Relaxed surfaces of Fe2Rh5Ge (Pbam)

Miller indices refer to the conventional cell with roughly a = 5.3 Å, b = 10.4 Å, c = 4.0 Å. A slab's termination, or an adsorbate's site, needn't be the most stable one. Unless it was free, the lattice is the bulk crystal's, which may come from another functional.

A (041) slab (20 Fe, 10 Ge and 50 Rh atoms, net moment 102.6 μB), relaxed in r2SCAN:
80
Lattice="5.255 0 0 0 19.2252 0 0 0 23.2253" pbc="T T F"
Ge 5.234 0.897 7.204
Rh 4.438 3.263 7.236
Fe 4.379 8.095 7.246
Ge 2.648 10.51 7.204
Rh 3.445 12.876 7.236
Fe 3.503 17.708 7.246
Rh 0.58 5.64 7.304
Rh 2.047 15.253 7.304
Rh 2.597 0.944 7.408
Fe 1.855 3.451 7.44
Rh 0.031 10.557 7.408
Fe 0.773 13.063 7.44
Rh 3.196 5.791 7.473
Rh 1.695 8.212 7.46
Rh 4.686 15.403 7.473
Rh 0.933 17.825 7.46
Rh 0.641 2.187 9.319
Fe 4.433 4.614 9.327
Rh 3.53 9.416 9.316
Rh 1.987 11.8 9.319
Fe 3.449 14.227 9.327
Rh 4.352 19.029 9.316
Rh 5.228 7.1 9.45
Rh 2.654 16.712 9.45
Ge 2.607 7.101 9.462
Fe 0.831 9.557 9.546
Ge 0.02 16.714 9.462
Fe 1.797 19.17 9.546
Rh 3.269 2.368 9.576
Rh 1.704 4.769 9.602
Rh 4.614 11.98 9.576
Rh 0.924 14.381 9.602
Fe 4.441 1.151 11.497
Rh 3.526 5.946 11.481
Rh 2.007 8.358 11.487
Fe 3.441 10.764 11.497
Rh 4.356 15.559 11.481
Rh 0.62 17.97 11.487
Rh 0 3.626 11.613
Ge 2.627 3.626 11.613
Ge 0 13.239 11.613
Rh 2.627 13.239 11.613
Rh 1.729 1.306 11.744
Fe 0.814 6.101 11.729
Rh 4.635 8.507 11.739
Rh 0.899 10.918 11.744
Fe 1.814 15.713 11.729
Rh 3.248 18.12 11.739
Rh 3.551 2.484 13.623
Rh 1.986 4.884 13.649
Rh 4.331 12.096 13.623
Rh 0.641 14.497 13.649
Fe 3.458 7.307 13.679
Fe 4.424 16.92 13.679
Rh 0.027 0.152 13.775
Ge 2.648 0.151 13.763
Rh 2.601 9.765 13.775
Ge 5.235 9.763 13.763
Fe 0.822 2.638 13.898
Rh 4.614 5.065 13.906
Rh 0.903 7.449 13.909
Fe 1.806 12.251 13.898
Rh 3.268 14.677 13.906
Rh 1.725 17.061 13.909
Rh 2.059 1.461 15.752
Fe 3.4 3.802 15.785
Rh 2.658 6.308 15.818
Rh 4.322 8.653 15.765
Rh 0.569 11.074 15.752
Fe 4.482 13.414 15.785
Rh 5.224 15.921 15.818
Rh 3.56 18.265 15.765
Rh 4.675 1.612 15.921
Rh 3.208 11.225 15.921
Rh 0.817 3.989 15.989
Ge 0.021 6.355 16.021
Fe 1.752 8.77 15.979
Rh 1.81 13.602 15.989
Ge 2.606 15.968 16.021
Fe 0.876 18.382 15.979

A (031) slab (16 Fe, 8 Ge and 40 Rh atoms, net moment 81.8 μB), relaxed in r2SCAN with the first 25 atoms held:
64
Lattice="5.255 0 0 0 15.9054 0 0 0 24.5315" pbc="T T F"
Rh 2.001 9.572 10.309
Rh 4.628 9.766 10.543
Rh 3.539 7.188 10.632
Fe 0.824 7.368 10.849
Rh 0 4.907 11.077
Ge 2.627 4.907 11.077
Fe 4.43 2.445 11.306
Rh 1.716 2.625 11.523
Rh 0.627 0.048 11.612
Rh 3.254 0.242 11.846
Rh 4.344 13.57 11.934
Fe 1.803 13.75 12.152
Ge 0 11.288 12.38
Rh 2.627 11.288 12.38
Fe 3.452 8.826 12.608
Rh 0.911 9.007 12.826
Rh 2.001 6.429 12.914
Rh 4.628 6.623 13.148
Rh 3.539 4.046 13.237
Fe 0.824 4.226 13.454
Rh 0 1.764 13.682
Ge 2.627 1.764 13.682
Fe 4.43 15.208 13.91
Rh 1.716 15.388 14.128
Rh 0.627 12.811 14.216
Ge 5.217 1.621 7.223
Rh 2.631 1.601 7.324
Fe 3.501 15.114 7.477
Rh 0.924 15.249 7.672
Rh 2.087 12.707 7.854
Rh 4.729 12.846 7.959
Rh 3.475 10.339 8.101
Fe 0.808 10.541 8.262
Ge 2.677 8 8.391
Rh 0.059 8.068 8.587
Fe 4.42 5.617 8.752
Rh 0.668 3.208 8.958
Rh 1.725 5.759 8.95
Rh 3.304 3.395 9.257
Rh 4.35 0.794 9.371
Fe 1.788 0.997 9.538
Rh 2.622 14.45 9.793
Ge 5.242 14.417 9.782
Fe 3.463 11.966 9.973
Rh 0.929 12.145 10.233
Rh 3.251 13.03 14.443
Rh 4.323 10.438 14.525
Fe 1.778 10.599 14.789
Rh 2.675 8.095 14.909
Ge 0.071 8.167 14.972
Fe 3.439 5.649 15.324
Rh 2.081 3.334 15.478
Rh 0.873 5.836 15.494
Rh 4.705 3.508 15.617
Rh 3.565 0.931 15.804
Fe 0.884 1.082 15.995
Rh 5.22 14.523 16.171
Ge 2.612 14.595 16.371
Fe 4.41 12.073 16.496
Rh 1.763 12.261 16.646
Rh 0.461 9.81 16.83
Rh 3.099 9.859 16.854
Rh 4.303 7.407 17.019
Fe 1.748 7.553 17.162
